Relaxed structures: Fm-3m TiN(100) on P21/m Ir4Si5(001)

7 cells of TiN(100) on 3 of Ir4Si5(001), with [01-3] along [1-10]; the film is strained by +3.4% and −1.5% in the plane and −0.1% along its normal. The learned potential PET-MAD placed the film on the substrate, for up to three pairs of terminations. DFT then relaxed up to 6 Å on each side of the interface, with the rest of the substrate held and the rest of the film rigid, and the same atoms of each slab alone.

The interface (24 Ir, 42 N, 30 Si and 42 Ti atoms), relaxed in r2SCAN+rVV10:
138
Lattice="3.6115 5.8932 0 -7.2229 5.8932 0 0 0 38.4" pbc="T T F"
Si -4.514 6.391 7.544
Si -0.903 6.391 7.544
Si 2.708 6.391 7.544
Ir -2.71 4.96 7.9
Ir 0.902 4.96 7.9
Ir -2.71 10.853 7.9
Ir -0.905 2.453 8.966
Ir -4.516 8.347 8.966
Ir -0.905 8.347 8.966
Si -6.322 6.816 9.314
Si -2.71 6.816 9.314
Si 0.901 6.816 9.314
Si -2.708 4.141 10.065
Si 0.904 4.141 10.065
Si -2.708 10.034 10.065
Si -0.902 1.442 11.08
Si -4.513 7.336 11.08
Si -0.902 7.336 11.08
Ir -6.32 6.019 11.649
Ir -2.709 6.019 11.649
Ir 0.902 6.019 11.649
Ir -4.516 3.705 11.692
Ir -0.905 3.705 11.692
Ir -4.516 9.598 11.692
Si -2.709 2.413 12.762
Si 0.903 2.413 12.762
Si -2.709 8.306 12.762
Si -4.512 5.296 13.548
Si -0.91 5.304 13.539
Si 2.688 5.291 13.552
Ir -0.921 3.062 14.43
Ir -6.336 6.577 14.414
Ir -4.527 8.922 14.441
Ir -2.711 6.594 14.459
Ir 0.872 6.595 14.459
Ir -0.886 8.946 14.483
Si 0.901 4.332 15.344
Si -2.719 10.205 15.321
Si -2.721 4.343 15.373
Si -0.971 1.416 16.091
Si -4.512 7.152 16.073
Si -0.908 7.241 16.171
Ir -6.475 6.019 17.137
Ir -0.94 3.606 17.191
Ir -4.367 9.278 17.188
Ir -2.697 5.924 17.282
Ir 1.036 5.904 17.256
Ir -1.013 9.489 17.29
Si 0.891 2.385 17.788
Si -2.734 2.336 17.888
Si -2.594 8.098 18.21
Si -0.812 5.459 18.542
Si -4.655 5.703 18.468
Si 2.896 5.096 18.628
N -2.359 8.063 20.115
N -4.868 6.348 20.179
N 0.788 3.072 20.334
Ti -1.297 3.332 20.319
N -0.772 5.58 20.305
Ti -4.452 8.572 20.331
N -3.859 10.64 20.324
Ti 0.283 1.002 20.406
N -3.294 3.908 20.424
Ti -2.812 5.913 20.388
N 1.864 7.239 20.408
Ti -0.142 7.808 20.364
Ti -1.726 10.055 20.422
Ti 1.239 5.23 20.481
N 0.285 0.934 22.429
Ti 0.798 3.026 22.446
N -1.258 3.47 22.427
Ti -0.768 5.571 22.444
N -2.82 5.988 22.429
Ti -4.857 6.409 22.393
N -0.236 7.676 22.413
Ti -2.312 8.101 22.409
N -4.373 8.507 22.396
N -1.781 10.204 22.432
Ti -3.868 10.599 22.426
Ti -3.315 3.881 22.484
N 1.308 5.163 22.482
Ti 1.829 7.296 22.473
Ti 0.298 0.935 24.527
Ti -1.255 3.481 24.543
Ti 1.319 5.151 24.525
Ti -2.823 6.012 24.511
N -4.878 6.413 24.535
Ti -0.246 7.673 24.531
N -2.299 8.096 24.534
Ti -4.35 8.533 24.507
Ti -1.791 10.179 24.504
N -3.84 10.628 24.546
N 0.799 3.05 24.553
N -3.324 3.895 24.57
N -0.752 5.574 24.552
N 1.833 7.257 24.571
N 0.284 0.943 26.628
N -1.263 3.469 26.628
N 1.316 5.152 26.628
N -2.811 5.994 26.628
N -0.231 7.678 26.628
N -4.359 8.52 26.628
N -1.779 10.204 26.628
Ti 0.798 3.047 26.656
Ti -3.329 3.889 26.656
Ti -0.75 5.573 26.656
Ti -4.877 6.415 26.656
Ti 1.83 7.257 26.656
Ti -2.298 8.099 26.656
Ti -3.845 10.624 26.656
Ti 0.282 0.941 28.731
Ti -1.266 3.467 28.731
Ti 1.314 5.151 28.731
Ti -2.814 5.993 28.731
Ti -0.234 7.677 28.731
Ti -4.362 8.518 28.731
Ti -1.782 10.202 28.731
N 0.799 3.046 28.751
N -3.328 3.888 28.751
N -0.748 5.572 28.751
N -4.876 6.414 28.751
N 1.831 7.256 28.751
N -2.296 8.098 28.751
N -3.844 10.623 28.751
Ti 0.799 3.045 30.722
Ti -3.328 3.887 30.722
Ti -0.748 5.571 30.722
Ti -4.876 6.413 30.722
Ti 1.831 7.254 30.722
Ti -2.296 8.096 30.722
Ti -3.844 10.622 30.722
N 0.286 0.944 30.895
N -1.262 3.47 30.895
N 1.317 5.154 30.895
N -2.81 5.996 30.895
N -0.23 7.679 30.895
N -4.358 8.521 30.895
N -1.778 10.205 30.895

The strained slab of Fm-3m TiN(100) alone (42 N and 42 Ti atoms), relaxed in r2SCAN+rVV10:
84
Lattice="3.6115 5.8932 0 -7.2229 5.8932 0 0 0 24" pbc="T T F"
N 0.809 3.07 6.695
N -3.318 3.912 6.694
N -0.739 5.596 6.694
N -4.866 6.438 6.694
N 1.841 7.28 6.694
N -2.286 8.122 6.694
N -3.834 10.647 6.694
Ti 0.293 0.966 6.858
Ti -1.254 3.491 6.859
Ti 1.325 5.175 6.859
Ti -2.802 6.017 6.858
Ti -0.222 7.701 6.858
Ti -4.35 8.543 6.859
Ti -1.771 10.226 6.858
N 0.293 0.966 8.828
N -1.254 3.492 8.828
N 1.325 5.175 8.828
N -2.802 6.017 8.828
N -0.222 7.702 8.828
N -4.35 8.543 8.828
N -1.77 10.227 8.828
Ti 0.809 3.07 8.876
Ti -3.318 3.913 8.876
Ti -0.738 5.597 8.876
Ti -4.866 6.439 8.876
Ti 1.841 7.28 8.877
Ti -2.287 8.121 8.876
Ti -3.834 10.649 8.877
Ti 0.293 0.967 10.925
Ti -1.255 3.492 10.925
Ti 1.326 5.176 10.925
Ti -2.802 6.018 10.925
Ti -0.223 7.701 10.925
Ti -4.35 8.543 10.925
Ti -1.77 10.228 10.925
N 0.809 3.071 10.976
N -3.318 3.913 10.976
N -0.738 5.597 10.976
N -4.866 6.439 10.976
N 1.841 7.281 10.976
N -2.286 8.123 10.976
N -3.834 10.648 10.976
N 0.295 0.968 13.041
N -1.253 3.493 13.041
N 1.327 5.177 13.041
N -2.8 6.019 13.041
N -0.221 7.703 13.041
N -4.348 8.544 13.041
N -1.769 10.228 13.041
Ti 0.809 3.072 13.069
Ti -3.319 3.914 13.069
Ti -0.739 5.597 13.069
Ti -4.867 6.439 13.069
Ti 1.84 7.281 13.069
Ti -2.287 8.123 13.069
Ti -3.835 10.649 13.069
Ti 0.292 0.966 15.144
Ti -1.255 3.492 15.144
Ti 1.324 5.175 15.144
Ti -2.803 6.017 15.144
Ti -0.223 7.701 15.144
Ti -4.351 8.543 15.144
Ti -1.771 10.227 15.144
N 0.81 3.071 15.164
N -3.317 3.913 15.164
N -0.738 5.597 15.164
N -4.865 6.439 15.164
N 1.842 7.28 15.164
N -2.285 8.122 15.164
N -3.833 10.648 15.164
Ti 0.81 3.069 17.135
Ti -3.317 3.911 17.135
Ti -0.738 5.595 17.135
Ti -4.865 6.437 17.135
Ti 1.842 7.279 17.135
Ti -2.285 8.121 17.135
Ti -3.833 10.646 17.135
N 0.296 0.969 17.307
N -1.252 3.494 17.307
N 1.328 5.178 17.307
N -2.799 6.02 17.307
N -0.22 7.704 17.307
N -4.347 8.546 17.307
N -1.767 10.229 17.307

The interface (24 Ir, 42 N, 30 Si and 42 Ti atoms), relaxed in r2SCAN+rVV10:
138
Lattice="3.6115 5.8932 0 -7.2229 5.8932 0 0 0 38.4" pbc="T T F"
Si -2.71 4.235 7.41
Si 0.901 4.235 7.41
Si -2.71 10.128 7.41
Si -0.904 1.398 8.293
Si -4.516 7.291 8.293
Si -0.904 7.291 8.293
Ir -0.903 3.676 8.88
Ir -6.324 6.014 8.945
Ir -2.712 6.014 8.945
Ir 0.899 6.014 8.945
Ir -4.515 9.569 8.88
Ir -0.903 9.569 8.88
Si -2.708 2.403 9.966
Si 0.903 2.403 9.966
Si -2.708 8.296 9.966
Si -4.514 5.306 10.748
Si -0.903 5.306 10.748
Si 2.708 5.306 10.748
Ir -0.903 3.052 11.661
Ir -6.322 6.593 11.684
Ir -2.711 6.593 11.684
Ir 0.901 6.593 11.684
Ir -4.515 8.945 11.661
Ir -0.903 8.945 11.661
Si -2.709 4.336 12.569
Si 0.903 4.336 12.569
Si -2.709 10.229 12.569
Si -0.903 1.319 13.334
Si -4.514 7.212 13.334
Si -0.903 7.212 13.334
Ir -6.28 5.898 14.378
Ir -4.519 9.475 14.426
Ir -0.954 3.541 14.482
Ir -2.663 5.904 14.509
Ir 0.826 5.901 14.452
Ir -0.924 9.472 14.466
Si 0.884 2.262 14.972
Si -2.707 8.16 15.092
Si 0.839 8.15 15.097
Si 2.733 5.564 15.86
Si -4.47 5.429 16.043
Si -0.881 5.329 16.159
Si -4.608 8.793 16.684
Si -0.885 2.691 16.81
Si -0.971 8.817 16.886
Ir -6.256 7.003 17.043
Ir 0.782 7.174 17.265
Ir -2.875 7.448 17.354
Ir 2.218 4.786 17.982
Ir -4.457 4.884 18.341
Ir -0.576 4.469 18.4
Si -2.963 9.655 18.539
Si 1.086 2.754 18.637
Si -2.677 3.274 18.614
Ti 0.394 6.791 20.312
N -5.798 8.165 20.347
N -4.25 5.586 20.424
N -3.187 9.745 20.415
N -2.708 3.025 20.453
N -0.123 4.786 20.498
Ti -2.174 5.316 20.5
Ti -6.301 6.033 20.468
N 2.482 6.454 20.48
N -1.637 7.275 20.479
Ti -3.667 7.623 20.471
Ti -0.716 2.563 20.592
Ti 1.99 4.456 20.574
Ti -1.143 9.271 20.591
N -2.186 5.151 22.544
N -6.302 5.998 22.519
N 0.403 6.847 22.526
N -3.721 7.699 22.525
Ti -5.797 8.095 22.547
N -0.626 2.657 22.573
Ti -2.699 3.013 22.597
N 1.952 4.325 22.566
Ti -0.121 4.793 22.588
Ti -4.231 5.62 22.557
Ti 2.454 6.436 22.608
Ti -1.649 7.245 22.613
N -1.137 9.378 22.577
Ti -3.202 9.785 22.577
Ti -0.626 2.619 24.647
Ti -6.292 6.024 24.644
Ti -3.735 7.683 24.649
N -2.688 3.07 24.691
Ti 1.964 4.332 24.651
N -0.115 4.742 24.679
Ti -2.175 5.184 24.653
N -4.24 5.583 24.667
N 2.469 6.426 24.696
Ti 0.409 6.855 24.685
N -1.657 7.274 24.702
N -5.782 8.12 24.674
Ti -1.153 9.37 24.655
N -3.206 9.801 24.685
N -0.625 2.642 26.762
Ti -2.691 3.063 26.789
N 1.954 4.326 26.762
Ti -0.112 4.747 26.789
N -2.173 5.168 26.762
Ti -4.239 5.588 26.789
N -6.3 6.01 26.762
Ti 2.468 6.43 26.789
N 0.407 6.852 26.762
Ti -1.66 7.272 26.789
N -3.721 7.694 26.762
Ti -5.787 8.114 26.789
N -1.141 9.377 26.762
Ti -3.207 9.798 26.789
Ti -0.628 2.641 28.864
N -2.69 3.062 28.884
Ti 1.952 4.324 28.864
N -0.11 4.746 28.884
Ti -2.176 5.166 28.864
N -4.238 5.588 28.884
Ti -6.303 6.008 28.864
N 2.469 6.429 28.884
Ti 0.404 6.85 28.864
N -1.658 7.271 28.884
Ti -3.723 7.692 28.864
N -5.785 8.113 28.884
Ti -1.144 9.376 28.864
N -3.206 9.797 28.884
Ti -2.69 3.06 30.856
Ti -0.11 4.744 30.856
Ti -4.238 5.586 30.856
Ti 2.469 6.428 30.856
Ti -1.658 7.27 30.856
Ti -5.786 8.112 30.856
Ti -3.206 9.795 30.856
N -0.624 2.643 31.028
N 1.955 4.327 31.028
N -2.172 5.169 31.028
N -6.299 6.011 31.028
N 0.408 6.853 31.028
N -3.72 7.695 31.028
N -1.14 9.378 31.028

The interface (24 Ir, 42 N, 30 Si and 42 Ti atoms), relaxed in r2SCAN+rVV10:
138
Lattice="3.6115 5.8932 0 -7.2229 5.8932 0 0 0 38.4" pbc="T T F"
Ir -0.901 2.473 7.569
Ir -4.512 8.366 7.569
Ir -0.901 8.366 7.569
Si -6.317 6.814 7.655
Si -2.705 6.814 7.655
Si 0.906 6.814 7.655
Si -2.701 4.216 8.37
Si 0.91 4.216 8.37
Si -2.701 10.109 8.37
Si -0.898 1.401 9.531
Si -4.509 7.295 9.531
Si -0.898 7.294 9.531
Ir -4.512 3.705 10.136
Ir -0.901 3.705 10.136
Ir -6.316 5.988 10.092
Ir -2.705 5.988 10.092
Ir 0.906 5.988 10.092
Ir -4.512 9.598 10.136
Si -2.705 2.422 11.159
Si 0.906 2.422 11.159
Si -2.705 8.315 11.159
Si -4.513 5.288 11.95
Si -0.902 5.288 11.95
Si 2.71 5.288 11.95
Ir -0.903 3.047 12.871
Ir -6.32 6.579 12.853
Ir -2.709 6.579 12.853
Ir 0.903 6.578 12.853
Ir -4.514 8.94 12.871
Ir -0.903 8.94 12.871
Si 0.891 4.324 13.738
Si -2.71 10.218 13.725
Si -2.705 4.328 13.774
Si -0.937 1.325 14.526
Si -4.502 7.195 14.521
Si -0.874 7.229 14.549
Ir -6.351 5.898 15.532
Ir -2.653 5.925 15.62
Ir 0.908 5.895 15.577
Ir -4.505 9.525 15.589
Ir -0.961 3.575 15.704
Ir -0.852 9.463 15.882
Si 0.911 2.309 16.114
Si -2.725 8.194 16.208
Si -2.688 2.198 16.354
Si -4.503 5.535 17.128
Si -0.901 5.392 17.29
Si 2.775 5.463 17.285
Si -4.531 8.956 17.913
Si -0.791 2.732 18.047
Ir -6.074 7.069 18.099
Si -0.956 8.466 18.183
Ir 0.859 6.73 18.315
Ir -3.025 7.111 18.284
N -0.86 9.156 19.879
Ti -2.298 2.828 20.341
Ti 0.148 4.385 20.315
N -6.058 5.676 20.349
Ti -3.035 9.431 20.288
N 2.182 3.995 20.4
N -1.911 4.827 20.412
Ti -4.044 5.319 20.352
Ti 2.757 6.067 20.383
N 0.675 6.528 20.382
Ti -1.361 6.735 20.352
N -3.445 7.331 20.366
N -0.369 2.295 20.532
Ti -5.583 7.872 20.469
N -2.442 2.744 22.418
N 0.147 4.42 22.444
N -3.983 5.256 22.401
N 2.725 6.104 22.44
N -1.396 6.943 22.408
N -2.944 9.448 22.388
Ti -0.392 2.312 22.521
Ti 2.225 4.006 22.49
Ti -1.931 4.839 22.491
Ti -6.045 5.643 22.471
Ti 0.659 6.546 22.465
Ti -3.435 7.359 22.474
N -5.53 7.775 22.489
Ti -0.889 9.059 22.478
Ti -4.004 5.249 24.535
Ti -1.407 6.942 24.549
Ti -2.954 9.465 24.539
N -0.371 2.312 24.611
Ti -2.431 2.74 24.553
N 2.204 3.993 24.597
Ti 0.158 4.435 24.572
N -1.921 4.838 24.593
N -6.049 5.679 24.579
Ti 2.728 6.07 24.556
N 0.665 6.525 24.563
N -3.466 7.362 24.572
Ti -5.529 7.8 24.56
N -0.889 9.041 24.562
Ti -0.373 2.312 26.689
N -2.434 2.734 26.662
Ti 2.207 3.996 26.689
N 0.145 4.418 26.662
Ti -1.921 4.838 26.689
N -3.982 5.26 26.662
Ti -6.048 5.68 26.689
N 2.725 6.101 26.662
Ti 0.659 6.522 26.689
N -1.402 6.943 26.662
Ti -3.468 7.364 26.689
N -5.53 7.785 26.662
Ti -0.889 9.047 26.689
N -2.95 9.469 26.662
N -0.371 2.312 28.784
Ti -2.437 2.732 28.765
N 2.208 3.995 28.784
Ti 0.143 4.416 28.765
N -1.919 4.837 28.784
Ti -3.985 5.258 28.765
N -6.046 5.679 28.784
Ti 2.723 6.1 28.765
N 0.66 6.521 28.784
Ti -1.405 6.942 28.765
N -3.467 7.363 28.784
Ti -5.532 7.784 28.765
N -0.887 9.047 28.784
Ti -2.953 9.467 28.765
Ti -0.371 2.31 30.756
Ti 2.208 3.994 30.756
Ti -1.919 4.836 30.756
Ti -6.047 5.678 30.756
Ti 0.66 6.519 30.756
Ti -3.467 7.361 30.756
Ti -0.887 9.045 30.756
N -2.433 2.735 30.928
N 0.147 4.419 30.928
N -3.981 5.261 30.928
N 2.726 6.102 30.928
N -1.401 6.944 30.928
N -5.529 7.786 30.928
N -2.949 9.47 30.928
